Relaxed structures: amorphous Ge43Sb26Se31

A learned potential made each cell by melting and quenching, and DFT then relaxed it at 0 K.

A cell of the glass, with its volume free (Ge43Sb26Se31), relaxed in r2SCAN+rVV10:
100
Lattice="14.0172 0 0 0 14.0172 0 0 0 14.0172" pbc="T T T"
Se 12.97 0.738 0.017
Ge 6.504 3.081 0.251
Se 3.152 9.935 0.426
Sb 10.494 4.621 0.57
Sb 6.894 0.461 0.676
Sb 1.939 12.184 0.663
Ge 5.512 10.708 0.903
Sb 8.321 6.56 0.968
Sb 1.127 4.93 1.447
Se 5.941 8.421 1.78
Sb 1.684 2.138 1.901
Sb 9.861 2.099 1.92
Sb 10.999 10.119 2.005
Ge 6.77 4.684 2.126
Sb 13.382 8.421 2.071
Ge 9.407 8.138 2.867
Sb 12.759 4.789 3.04
Ge 5.812 0.884 3.084
Se 8.822 12.769 3.15
Ge 3.906 2.438 3.367
Sb 1.034 10.338 3.431
Se 12.471 13.243 3.379
Ge 2.579 5.996 3.457
Ge 8.475 3.608 3.558
Ge 7.273 9.067 3.645
Se 4.846 12.708 3.735
Ge 11.481 1.324 3.971
Sb 4.907 4.845 3.992
Sb 3.239 8.582 3.978
Ge 7.061 11.501 4.146
Ge 10.827 11.677 4.297
Sb 13.069 7.174 4.64
Ge 10.435 7.155 4.832
Sb 13.487 2.784 4.985
Sb 7.355 1.711 5.183
Ge 9.618 4.897 5.308
Se 6.204 7.862 5.387
Se 3.173 1.738 5.56
Se 1.84 5.318 5.684
Se 13.778 10.352 5.734
Ge 9.944 0.702 5.919
Ge 1.016 12.569 5.971
Ge 3.877 13.483 5.991
Ge 2.432 7.643 6.382
Ge 11.512 3.834 6.464
Se 7.344 11.551 6.518
Se 9.843 8.587 6.655
Sb 5.853 3.568 6.909
Sb 10.531 12.313 6.924
Ge 6.35 13.713 6.851
Se 3.87 10.433 6.987
Sb 12.905 13.972 6.965
Ge 8.047 5.089 7.196
Ge 7.746 7.529 7.239
Ge 0.266 8.424 7.548
Se 10.45 2.185 7.826
Se 4.289 6.876 7.816
Se 12.225 5.59 7.882
Ge 2.212 11.824 8.073
Se 0.654 2.435 8.398
Se 7.566 0.151 8.834
Ge 4.585 9.053 8.827
Ge 6.943 2.473 9.185
Sb 7.217 9.274 9.214
Ge 8.942 4.11 9.293
Sb 2.416 4.205 9.41
Se 1.445 6.645 9.413
Se 0.972 10.232 9.365
Se 3.415 13.38 9.477
Se 12.603 13.52 9.524
Se 12.009 9.04 9.787
Ge 11.308 5.268 10.13
Ge 13.509 1.579 10.267
Ge 10.091 7.603 10.325
Se 5.442 1.745 10.987
Ge 13.776 6.017 11.044
Sb 2.992 9.434 11.026
Ge 4.717 5.297 11.056
Sb 7.453 5.402 11.199
Ge 4.33 11.959 11.236
Se 6.791 11.849 11.254
Sb 9.572 1.601 11.55
Ge 6.856 8.013 11.602
Sb 11.926 3.155 11.738
Se 1.267 4.169 11.804
Ge 12.679 9.216 12.102
Se 10.769 11.93 12.146
Se 0.894 12.286 12.153
Ge 0.669 0.787 12.317
Se 4.649 7.347 12.432
Ge 4.635 3.359 12.643
Se 0.368 7.675 12.706
Se 10.574 8.042 12.821
Ge 7.029 10.143 12.945
Ge 8.535 3.651 12.983
Ge 2.777 1.78 13.445
Ge 12.848 11.374 13.507
Sb 4.243 13.56 13.548
Ge 9.541 10.238 13.55
Ge 10.512 0.039 13.656

A cell of the glass, with its volume free (Ge43Sb26Se31), relaxed in r2SCAN+rVV10:
100
Lattice="13.8617 0 0 0 13.8617 0 0 0 13.8617" pbc="T T T"
Ge 6.28 13.608 0.075
Se 10.439 4.839 0.228
Sb 2.933 0.545 0.58
Sb 11.571 8.548 0.735
Sb 0.077 0.098 0.851
Se 0.16 3.625 0.909
Ge 4.394 9.415 0.984
Ge 4.511 6.626 1.157
Ge 4.555 12.233 1.221
Ge 8.449 13.201 1.209
Ge 8.802 6.009 1.584
Se 6.842 9.68 1.703
Sb 12.014 11.218 1.758
Ge 9.088 1.614 1.852
Sb 5.326 3.654 1.921
Ge 0.522 7.404 2.013
Sb 1.989 9.737 2.32
Sb 12.064 4.162 2.573
Se 11.281 1.624 2.717
Ge 2.49 6.092 2.742
Se 9.83 7.974 2.721
Ge 1.711 3.736 2.805
Sb 3.438 1.7 3.185
Ge 7.447 2.784 3.313
Sb 7.844 11.932 3.502
Se 5.298 12.825 3.468
Se 5.557 7.109 3.641
Se 8.849 4.74 3.654
Sb 0.65 12.596 3.833
Ge 10.656 10.929 4.35
Se 0.051 3.676 4.534
Se 12.664 9.349 4.547
Ge 11.612 7.094 4.583
Se 3.295 9.487 4.563
Ge 7.731 6.886 4.906
Sb 3.54 6.465 5.208
Ge 12.236 12.685 5.283
Se 8.649 13.793 5.283
Ge 1.94 0.513 5.444
Ge 6.655 1.507 5.392
Ge 1.783 10.98 5.68
Se 3.622 3.762 5.829
Se 7.226 9.652 5.818
Sb 11.918 1.334 6.167
Se 6.474 5.425 6.441
Ge 9.627 9.905 6.479
Se 10.215 7.568 6.605
Se 3.158 12.683 6.74
Ge 7.658 3.361 6.937
Se 9.937 4.058 7.001
Ge 1.671 3.842 7.192
Se 0.85 6.156 7.221
Sb 0.012 9.574 7.215
Ge 0.573 1.556 7.319
Se 12.681 11.854 7.501
Sb 6.431 13.202 7.674
Se 4.032 9.275 7.757
Ge 6.159 10.438 7.833
Ge 10.945 0.623 8.575
Ge 8.93 13.046 8.821
Sb 7.687 7.002 8.933
Ge 9.561 10.68 8.866
Ge 10.441 2.98 9.094
Se 12.622 3.962 9.108
Se 7.025 3.075 9.265
Se 2.753 4.162 9.487
Ge 1.708 6.415 9.522
Sb 11.786 7.376 9.577
Ge 7.535 9.565 9.606
Ge 2.692 12.461 9.584
Ge 1.113 0.723 9.651
Se 1.02 10.297 9.719
Ge 3.76 7.972 9.795
Se 5.156 13.788 9.895
Ge 12.657 0.122 10.373
Se 5.567 6.475 10.378
Ge 8.802 3.969 10.653
Ge 10.947 9.654 10.656
Ge 1.554 2.747 11.147
Sb 12.957 11.374 11.148
Se 8.643 13.58 11.15
Sb 9.46 6.608 11.241
Ge 13.712 6.579 11.277
Ge 6.332 10.263 11.589
Sb 13.081 3.973 11.659
Ge 6.468 12.732 11.67
Se 5.016 2.977 11.838
Sb 3.805 9.518 12.087
Se 2.909 11.968 12.13
Sb 12.01 1.122 12.753
Se 3.135 6.06 12.845
Ge 9.845 9.721 12.904
Sb 8.969 2.588 13.161
Ge 3.024 3.165 13.179
Sb 1.206 7.784 13.245
Ge 7.528 9.016 13.351
Sb 6.853 6.337 13.523
Sb 10.437 12.366 13.495
Ge 6.292 2.281 13.685
Sb 0.436 11.231 13.749

A cell of the glass, with its volume free (Ge43Sb26Se31), relaxed in r2SCAN+rVV10:
100
Lattice="13.9904 0 0 0 13.9904 0 0 0 13.9904" pbc="T T T"
Se 11.247 12.195 0.084
Sb 6.987 2.311 0.43
Ge 2.12 12.458 0.379
Ge 8.807 6.492 0.51
Sb 3.502 0.773 0.558
Ge 10.344 0.349 0.83
Sb 6.237 5.152 1.039
Se 13.389 9.543 0.995
Sb 12.612 1.815 1.161
Ge 12.095 6.604 1.317
Sb 1.799 3.747 1.421
Ge 1.667 8.914 1.365
Sb 10.894 4.084 1.589
Se 6.24 9.203 1.557
Se 0.182 13.158 1.693
Sb 8.594 10.495 1.837
Se 2.988 10.829 1.964
Ge 0.155 5.574 2.456
Sb 5.561 12.568 2.541
Ge 4.162 4.419 2.626
Ge 9.161 7.973 2.666
Ge 13.538 11.029 2.893
Ge 7.465 2.024 3.051
Ge 9.197 0.187 3.164
Ge 1.704 7.325 3.211
Sb 8.688 4.373 3.474
Se 11.306 11.519 3.536
Se 11.294 7.358 3.553
Ge 5.8 8.392 3.729
Ge 13.064 1.821 3.777
Ge 4.022 6.617 3.764
Ge 5.092 2.468 3.906
Sb 7.86 12.036 4.193
Sb 1.036 13.988 4.206
Sb 3.992 0.11 4.4
Ge 13.7 4.187 4.508
Se 7.882 7.806 4.732
Ge 10.942 0.978 4.818
Ge 1.251 10.948 4.87
Se 0.592 8.275 5.092
Se 4.814 10.045 5.116
Ge 10.185 3.278 5.413
Se 1.809 4.025 5.574
Ge 11.287 10.086 5.642
Se 4.22 6.372 6.127
Ge 5.38 2.873 6.381
Sb 11.939 5.065 6.387
Se 6.925 4.693 6.532
Se 13.359 11.217 6.609
Se 6.984 1.116 6.935
Sb 0.219 1.366 6.915
Se 9.628 11.488 6.852
Sb 1.693 6.6 7.022
Ge 8.478 2.972 7.159
Ge 5.231 8.683 7.175
Sb 10.43 13.879 7.317
Se 3.089 13.175 7.823
Se 2.844 9.093 7.91
Ge 12.95 13.26 8.007
Ge 11.396 7.654 8.216
Sb 12.205 2.939 8.345
Se 6.296 11.443 8.317
Ge 3.821 2.919 8.443
Ge 2.088 1.187 8.693
Se 13.694 8.185 8.719
Se 8.873 9.139 9.149
Se 3.187 5.176 9.209
Se 9.229 3.301 9.408
Ge 13.911 11.354 9.438
Sb 6.82 6.262 9.476
Ge 4.533 12.476 9.573
Ge 3.065 8.756 10.279
Ge 7.395 10.6 10.276
Ge 8.958 0.737 10.36
Ge 13.859 3.368 10.438
Se 11.119 6.473 10.352
Se 5.926 0.17 10.602
Ge 4.908 2.324 10.567
Se 11.904 10.521 10.62
Ge 8.934 7.306 10.728
Ge 1.249 5.367 10.857
Se 11.485 0.541 10.976
Sb 0.957 0.881 11.082
Ge 5.164 7.652 11.09
Sb 6.883 3.981 11.252
Ge 3.645 10.938 11.269
Sb 0.719 8.091 11.425
Se 8.537 12.197 11.717
Ge 10.953 12.351 11.72
Sb 1.171 11.446 12.059
Ge 3.075 2.074 12.23
Sb 5.887 9.892 12.395
Se 12.807 3.953 12.55
Sb 4.816 5.474 12.618
Sb 10.168 4.111 12.798
Ge 9.177 1.582 12.909
Ge 2.383 4.357 12.867
Se 8.807 8.346 12.904
Se 2.658 7.842 13.546
Sb 5.973 13.536 13.947

A cell of the glass, with its volume free (Ge43Sb26Se31), relaxed in r2SCAN+rVV10:
100
Lattice="14.0658 0 0 0 14.0658 0 0 0 14.0658" pbc="T T T"
Ge 8.145 2.385 0.096
Sb 6.818 6.375 0.224
Se 12.719 0.94 0.309
Ge 2.607 8.473 0.538
Ge 2.664 10.977 0.513
Ge 7.891 0.13 0.898
Se 9.34 9.657 0.976
Ge 13.329 5.733 1.114
Ge 0.301 7.968 1.165
Sb 5.216 11.388 1.16
Ge 5.48 14.039 1.291
Sb 7.39 4.039 1.979
Ge 4.603 7.736 2.044
Ge 0.117 0.567 2.146
Sb 0.768 12.013 2.143
Se 1.826 2.236 2.378
Se 3.656 5.473 2.617
Sb 10.167 3.974 2.707
Se 8.828 13.477 2.933
Ge 9.488 6.627 3.423
Se 5.044 0.781 3.511
Ge 13.044 5.217 3.574
Sb 0.029 8.969 3.647
Ge 4.476 11.18 3.709
Se 6.999 6.744 3.814
Sb 7.549 1.397 4.003
Se 3.544 9.004 4.019
Ge 0.303 3.084 4.092
Se 11.5 8.855 4.102
Se 13.076 1.081 4.24
Sb 2.435 12.796 4.402
Se 0.818 6.695 4.508
Ge 3.861 5.399 4.985
Ge 8.064 9.586 5.139
Se 6.297 11.457 5.343
Sb 6.416 4.792 5.422
Ge 1.23 10.639 5.504
Sb 9.841 3.415 5.699
Ge 12.153 6.015 5.906
Se 9.64 6.117 5.917
Se 13.054 11.727 5.877
Sb 2.165 3.479 6.038
Se 9.836 13.95 6.206
Ge 11.695 9.692 6.354
Se 12.233 3.663 6.699
Se 6.306 8.531 6.744
Sb 7.233 13.88 6.74
Ge 2.952 6.908 6.895
Se 9.517 10.222 7.12
Se 4.068 13.715 7.098
Ge 2.593 1.406 7.79
Sb 0.927 5.403 7.785
Sb 1.852 9.246 7.755
Sb 6.804 6.209 7.936
Sb 12.799 7.965 8.078
Se 0.217 0.972 8.158
Ge 13.448 12.55 8.302
Ge 10.989 13.445 8.27
Se 6.904 2.005 8.541
Ge 9.095 3.231 8.539
Se 4.33 6.054 8.702
Ge 7.377 12.035 8.814
Ge 6.28 9.792 8.852
Ge 3.924 10.527 8.947
Se 10.777 1.579 9.355
Ge 3.511 12.957 9.437
Sb 10.437 6.632 9.729
Ge 9.549 12.328 9.934
Ge 1.769 4.487 10.144
Sb 3.379 2.355 10.175
Sb 12.782 10.14 10.151
Se 5.828 12.961 10.533
Ge 6.671 8.096 10.648
Ge 13.721 1.109 10.682
Ge 7.041 1.037 10.78
Sb 8.95 4.401 11.06
Sb 13.425 3.948 11.203
Ge 9.381 0.343 11.321
Ge 9.067 8.351 11.272
Ge 3.528 9.774 11.265
Ge 10.35 10.428 11.264
Se 12.882 12.891 11.351
Ge 12.297 6.318 11.612
Se 1.813 1.09 11.775
Sb 6.159 5.051 11.755
Ge 13.754 8.357 11.868
Ge 2.111 8.023 12.235
Sb 2.893 5.509 12.349
Se 2.4 11.647 12.299
Se 5.611 9.423 12.415
Ge 6.208 2.459 12.656
Sb 10.355 2.517 12.778
Se 8.28 12.649 13.171
Ge 10.381 11.355 13.615
Sb 0.773 3.95 13.735
Ge 9.181 7.677 13.668
Se 4.362 1.434 13.823
Sb 10.982 5.641 13.875
Se 12.919 9.341 13.902
Ge 12.837 12.56 13.852

A cell of the glass, with its volume free (Ge43Sb26Se31), relaxed in r2SCAN+rVV10:
100
Lattice="13.9921 0 0 0 13.9921 0 0 0 13.9921" pbc="T T T"
Ge 12.087 3.06 0.07
Ge 12.121 0.566 0.346
Se 8.5 2.421 0.367
Se 13.307 9.544 0.431
Ge 4.733 13.441 0.425
Ge 13.872 7.185 0.556
Ge 1.816 2.906 0.684
Sb 9.483 7.482 0.809
Ge 4.282 2.829 1.084
Ge 9.725 0.483 1.186
Se 5.12 5.1 1.168
Sb 6.91 8.777 1.432
Ge 0.241 13.782 1.513
Ge 3.833 8.05 1.655
Sb 10.84 9.942 1.794
Se 3.085 10.577 1.816
Se 12.122 6.26 1.863
Sb 13.531 3.951 2.175
Se 1.575 7.028 2.257
Ge 0.758 9.617 2.55
Se 8.121 10.838 2.64
Ge 5.847 13.822 2.718
Se 1.313 1.518 2.756
Ge 8.935 6.198 3.162
Se 13.633 12.142 3.19
Se 4.978 2.002 3.279
Sb 8.273 3.273 3.336
Sb 8.45 0.176 3.485
Se 6.615 6.977 3.553
Sb 11.151 3.115 3.796
Ge 3.36 10.922 4.239
Ge 11.53 9.38 4.409
Se 3.125 4.542 4.624
Ge 5.389 12.275 4.654
Ge 7.167 10.592 4.878
Sb 11.276 0.434 4.958
Ge 13.977 8.937 5.036
Ge 10.162 7.34 5.068
Sb 1.402 12.597 5.136
Sb 3.143 8.479 5.274
Ge 11.095 11.668 5.522
Sb 11.619 5.211 5.719
Sb 6.211 8.198 5.948
Ge 5.025 5.397 6.033
Ge 13.872 6.659 6.035
Sb 8.419 3.583 6.21
Sb 13.794 1.111 6.25
Ge 1.728 5.071 6.444
Ge 8.847 11.551 6.381
Sb 3.935 1.467 6.531
Ge 0.358 10.691 6.746
Ge 9.513 1.274 6.868
Ge 5.407 13.306 6.944
Ge 5.915 3.229 6.996
Ge 8.712 7.659 7.05
Ge 2.528 9.858 7.447
Ge 7.908 13.447 7.568
Ge 12.341 11.782 7.687
Se 3.428 5.89 7.924
Sb 0.6 3.25 8.09
Ge 9.229 9.826 8.092
Se 13.148 6.986 8.295
Ge 4.184 11.522 8.271
Ge 12.207 4.629 8.371
Se 6.041 9.907 8.414
Se 10.894 2.009 8.706
Sb 13.047 0.169 8.869
Se 1.869 13.442 8.911
Se 8.929 6.229 8.978
Se 11.458 10.049 9.125
Sb 3.015 1.728 9.253
Se 6.285 3.161 9.397
Sb 6.415 5.754 9.579
Sb 2.36 8.305 9.62
Ge 8.39 12.843 9.958
Ge 1.528 5.671 10.211
Sb 5.002 8.931 10.72
Ge 11.494 4.952 10.773
Se 6.163 13.254 10.845
Sb 9.012 10.324 10.853
Sb 3.548 11.502 10.909
Se 1.22 10.207 10.966
Sb 9.785 0.578 11.424
Se 9.485 4.071 11.506
Se 11.81 7.178 11.613
Se 3.17 4.458 11.696
Se 13.352 3.855 12.058
Sb 12.169 13.022 12.115
Se 6.785 5.849 12.156
Ge 0.016 6.338 12.188
Se 1.578 1.355 12.765
Se 6.941 10.089 12.773
Ge 4.54 5.874 12.962
Ge 10.526 11.044 13.078
Ge 6.617 12.473 13.093
Se 3.423 7.993 13.164
Se 5.298 1.539 13.357
Ge 9.009 12.963 13.424
Sb 2.015 12.97 13.623
Ge 9.913 4.37 13.933

A cell of the glass, with its volume free (Ge43Sb26Se31), relaxed in r2SCAN+rVV10:
100
Lattice="14.0946 0 0 0 14.0946 0 0 0 14.0946" pbc="T T T"
Sb 3.588 13.058 0.007
Se 5.51 11.437 0.504
Se 0.027 13.141 0.557
Ge 4.47 7.633 0.76
Ge 12.347 7.559 0.848
Ge 8.023 3.253 0.907
Se 1.95 10.327 0.911
Ge 10.708 5.745 1.031
Ge 11.904 12.346 1.012
Sb 12.253 2.572 1.073
Se 8.612 7.014 1.39
Ge 8.134 0.86 1.52
Se 0.304 6.508 1.542
Ge 4.151 9.922 1.881
Sb 10.749 0.395 2.135
Sb 3.847 3.418 2.095
Ge 11.567 8.811 2.825
Se 8.077 10.712 2.834
Sb 4.788 6.028 2.872
Ge 12.652 10.962 2.907
Se 3.232 14.068 2.912
Ge 0.88 10.157 3.027
Ge 9.171 8.619 3.111
Ge 6.488 14.04 3.104
Sb 7.644 4.505 3.247
Sb 11.891 4.718 3.293
Sb 0.797 0.822 3.554
Ge 0.55 7.771 3.606
Ge 4.261 11.781 3.822
Sb 5.814 2.415 3.988
Sb 1.57 3.54 4.072
Se 9.953 3.356 4.275
Ge 8.217 13.737 4.926
Sb 10.946 0.204 5.02
Sb 12.335 7.472 4.976
Ge 2.143 11.032 4.97
Ge 12.271 11.872 5.145
Sb 2.389 6.686 5.172
Se 8.557 7.562 5.166
Ge 8.048 11.266 5.212
Se 5.752 10.742 5.774
Sb 3.56 3.342 6.123
Ge 0.962 0.476 6.2
Sb 13.09 4.136 6.229
Ge 0.405 12.219 6.25
Ge 2.798 9.092 6.345
Ge 9.293 9.491 6.393
Ge 11.739 9.774 6.351
Se 7.104 0.817 6.708
Sb 3.515 0.542 6.839
Se 5.704 6.542 7.043
Ge 0.544 6.105 7.156
Se 8.989 3.872 7.369
Sb 5.121 9.055 7.678
Sb 13.38 1.794 7.852
Se 9.895 12.742 8.043
Ge 11.187 4.54 8.143
Ge 2.304 4.655 8.126
Ge 0.461 11.233 8.521
Se 10.907 6.841 8.568
Se 1.853 9.283 8.59
Se 8.406 9.308 8.603
Ge 12.488 9.874 8.729
Ge 7.916 13.889 8.677
Ge 13.216 7.478 8.838
Ge 4.492 5.544 8.852
Se 5.501 3.364 9.261
Ge 2.743 0.542 9.418
Ge 7.878 3.545 9.425
Ge 10.153 10.738 9.461
Se 6.342 12.379 9.615
Sb 1.271 2.84 9.716
Se 12.712 13.569 9.698
Se 11.677 3.557 10.267
Se 8.374 1.409 10.391
Sb 1.053 12.814 10.641
Ge 4.753 13.794 10.711
Se 8.574 5.211 10.979
Ge 4.851 6.585 11.025
Se 5.708 8.81 11.046
Ge 13.844 6.896 11.192
Se 9.25 11.42 11.647
Se 3.62 11.848 11.564
Sb 11.563 0.619 11.693
Se 10.071 7.905 11.929
Sb 14.034 4.287 11.966
Se 1.59 8.204 11.957
Se 13.111 10.554 12.085
Ge 6.58 5.428 12.302
Ge 12.303 8.286 12.587
Ge 11.382 12.137 12.659
Ge 3.174 6.669 12.819
Sb 5.665 0.925 12.973
Se 2.382 4.446 13.082
Sb 13.962 1.195 13.232
Sb 6.723 8.002 13.303
Sb 10.187 3.737 13.412
Se 7.917 13.841 13.464
Ge 9.109 9.398 13.603
Ge 5.816 3.636 13.93
